Relaxed structures: Zn0.5625Cd0.4375Se/Zn0.25Cd0.125Mg0.625Se on InP(001)

Each layer is strained to the substrate's lattice, and an alloy is one quasirandom cell.

A superlattice of the two layers (Cd15Mg13Se48Zn20), relaxed in r2SCAN:
96
Lattice="8.3226 0 0 0 8.3226 0 0 0 35.0154" pbc="T T T"
Zn 0.004 0.021 0.649
Zn 4.163 0.029 0.613
Cd 4.152 4.145 0.642
Zn 0.004 4.134 0.67
Se 6.234 8.32 1.943
Se 2.092 0.106 1.978
Se 1.977 4.041 2.146
Se 6.344 4.17 2.102
Zn 2.057 2.005 3.542
Cd 2.066 6.294 3.546
Cd 6.245 2.023 3.612
Cd 6.253 6.308 3.62
Se 4.019 1.96 5.032
Se 0.128 1.948 5.055
Se 0.02 6.345 5.201
Se 4.139 6.343 5.178
Zn 0.038 0.031 6.579
Zn 4.109 0.034 6.571
Cd 0.053 4.1 6.575
Cd 4.106 4.105 6.57
Se 6.244 0.12 7.866
Se 2.063 0.006 8.002
Se 6.24 4.042 8.098
Se 2.081 4.164 8.237
Zn 2.059 2.019 9.446
Zn 6.265 2.009 9.44
Cd 6.267 6.312 9.443
Zn 2.057 6.315 9.453
Se 4.159 1.949 10.742
Se 0.005 2.058 10.827
Se 4.043 6.354 10.869
Se 0.12 6.246 10.953
Zn 0.04 0.032 12.236
Zn 0.046 4.113 12.242
Zn 4.115 0.034 12.255
Cd 4.107 4.109 12.253
Se 6.247 0.01 13.494
Se 6.355 4.154 13.629
Se 2.066 0.114 13.655
Se 1.96 4.031 13.797
Cd 6.281 6.298 15.147
Zn 2.039 2.013 15.213
Cd 6.276 2.027 15.181
Cd 2.032 6.285 15.191
Se 4.062 1.971 16.62
Se 0.094 2.007 16.727
Se 4.181 6.353 16.72
Se 8.291 6.298 16.839
Zn 4.168 0.033 18.134
Cd 4.171 4.128 18.135
Zn 8.308 0.028 18.18
Mg 8.311 4.12 18.182
Se 6.222 0.089 19.55
Se 2.093 8.278 19.486
Se 6.272 4.091 19.719
Se 2.04 4.217 19.657
Mg 6.23 6.295 21.048
Cd 2.093 2.029 21.101
Zn 6.22 2.042 21.077
Mg 2.097 6.298 21.093
Se 8.202 2.077 22.54
Se 8.313 6.253 22.522
Se 4.272 2.019 22.593
Se 4.176 6.304 22.579
Mg 4.181 4.169 24.017
Mg 8.304 4.172 24.006
Zn 4.191 8.315 24.001
Mg 8.311 8.32 23.989
Se 2.14 0.01 25.388
Se 6.199 8.319 25.423
Se 2.08 4.166 25.49
Se 6.244 4.169 25.521
Mg 2.091 2.048 26.934
Mg 6.239 2.044 26.938
Mg 2.09 6.29 26.942
Mg 6.239 6.283 26.945
Se 0.001 2.03 28.416
Se 4.167 1.983 28.42
Se 8.314 6.304 28.425
Se 4.176 6.363 28.425
Zn 8.3 0.015 29.828
Zn 4.191 0.019 29.89
Cd 4.199 4.168 29.892
Mg 8.298 4.16 29.85
Se 2.061 8.268 31.159
Se 6.273 0.048 31.274
Se 2.015 4.235 31.341
Se 6.318 4.122 31.46
Cd 2.043 2.031 32.756
Zn 6.289 2.034 32.757
Mg 2.045 6.304 32.794
Mg 6.287 6.295 32.826
Se 4.272 1.976 34.156
Se 4.148 6.36 34.213
Se 8.222 2.073 34.296
Se 0.024 6.244 34.357
